Relaxed crystal structures

Na2Ir(OH)6 (P-1), relaxed in r2SCAN+rVV10:
{"group": "P-1", "cell": {"a": 4.764, "b": 5.361, "c": 5.715, "alpha": 62.77, "beta": 85.12, "gamma": 89.14}, "sites": [["Na", "2i", 0.1051, 0.3224, 0.352], ["Ir", "1a", 0, 0, 0], ["O", "2i", 0.2314, 0.7071, 0.9346], ["O", "2i", 0.2391, 0.9507, 0.2863], ["O", "2i", 0.258, 0.3076, 0.7341], ["H", "2i", 0.2873, 0.4406, 0.8034], ["H", "2i", 0.4003, 0.8339, 0.2869], ["H", "2i", 0.4179, 0.7947, 0.8709]]}

NaLa2IrO6 (P21/c), relaxed in r2SCAN+rVV10:
{"group": "P2_1/n", "cell": {"a": 5.565, "b": 5.886, "c": 8.055, "beta": 91.66}, "sites": [["La", "4e", 0.4853, 0.0657, 0.2552], ["Na", "2a", 0, 0, 0], ["Ir", "2d", 0.5, 0.5, 0], ["O", "4e", 0.2061, 0.3223, 0.0504], ["O", "4e", 0.6005, 0.4641, 0.2374], ["O", "4e", 0.3336, 0.7768, 0.0542]]}

NaIrO3 (R-3), relaxed in r2SCAN+rVV10:
{"group": "R-3", "cell": {"a": 5.306, "c": 15.123}, "sites": [["Na", "6c", 0, 0, 0.1378], ["Ir", "6c", 0, 0, 0.3362], ["O", "18f", 0.0069, 0.3957, 0.929]]}

Na2RuIrO6 (R-3), relaxed in r2SCAN+rVV10:
{"group": "R-3", "cell": {"a": 5.271, "c": 30.405}, "sites": [["Na", "6c", 0, 0, 0.0689], ["Na", "6c", 0, 0, 0.5696], ["Ir", "6c", 0, 0, 0.168], ["Ru", "6c", 0, 0, 0.669], ["O", "18f", 0.9937, 0.6055, 0.4645], ["O", "18f", 0.9918, 0.6111, 0.9653]]}

Na2RuIrO6 (P-1), relaxed in r2SCAN+rVV10:
{"group": "P-1", "cell": {"a": 10.532, "b": 5.28, "c": 5.91, "alpha": 89.93, "beta": 63.59, "gamma": 120.11}, "sites": [["Ru", "2i", 0.9146, 0.6644, 0.0133], ["Ir", "2i", 0.4131, 0.6632, 0.0079], ["Na", "2i", 0.1122, 0.8616, 0.4157], ["Na", "2i", 0.6101, 0.8599, 0.4158], ["O", "2i", 0.8251, 0.4593, 0.7947], ["O", "2i", 0.3207, 0.4557, 0.7904], ["O", "2i", 0.1258, 0.6893, 0.7897], ["O", "2i", 0.6232, 0.683, 0.7873], ["O", "2i", 0.0101, 0.0612, 0.7901], ["O", "2i", 0.5162, 0.0667, 0.7865]]}

Na2RuIrO6 (P21/c), relaxed in r2SCAN+rVV10:
{"group": "P2_1/c", "cell": {"a": 7.493, "b": 5.241, "c": 5.35, "beta": 90.03}, "sites": [["Ru", "2c", 0, 0.5, 0], ["Ir", "2d", 0.5, 0.5, 0], ["Na", "4e", 0.245, 0.9865, 0.0525], ["O", "4e", 0.2497, 0.0954, 0.4813], ["O", "4e", 0.046, 0.7037, 0.2933], ["O", "4e", 0.4499, 0.6906, 0.3053]]}

Na2RuIrO6 (C2/m), relaxed in r2SCAN+rVV10:
{"group": "C2/m", "cell": {"a": 10.084, "b": 3.012, "c": 7.196, "beta": 89.67}, "sites": [["Ru", "2a", 0, 0, 0], ["Ir", "2c", 0, 0, 0.5], ["Na", "4i", 0.2537, 0, 0.2519], ["O", "4i", 0.9322, 0, 0.2528], ["O", "4i", 0.6186, 0, 0.0539], ["O", "4i", 0.6194, 0, 0.4428]]}

Na2RuIrO6 (R3), relaxed in r2SCAN+rVV10:
{"group": "R3", "cell": {"a": 5.274, "c": 15.178}, "sites": [["Na", "3a", 0, 0, 0.1385], ["Na", "3a", 0, 0, 0.8616], ["Ru", "3a", 0, 0, 0.3373], ["Ir", "3a", 0, 0, 0.6638], ["O", "9b", 0.0093, 0.3924, 0.9302], ["O", "9b", 0.9947, 0.6118, 0.07]]}
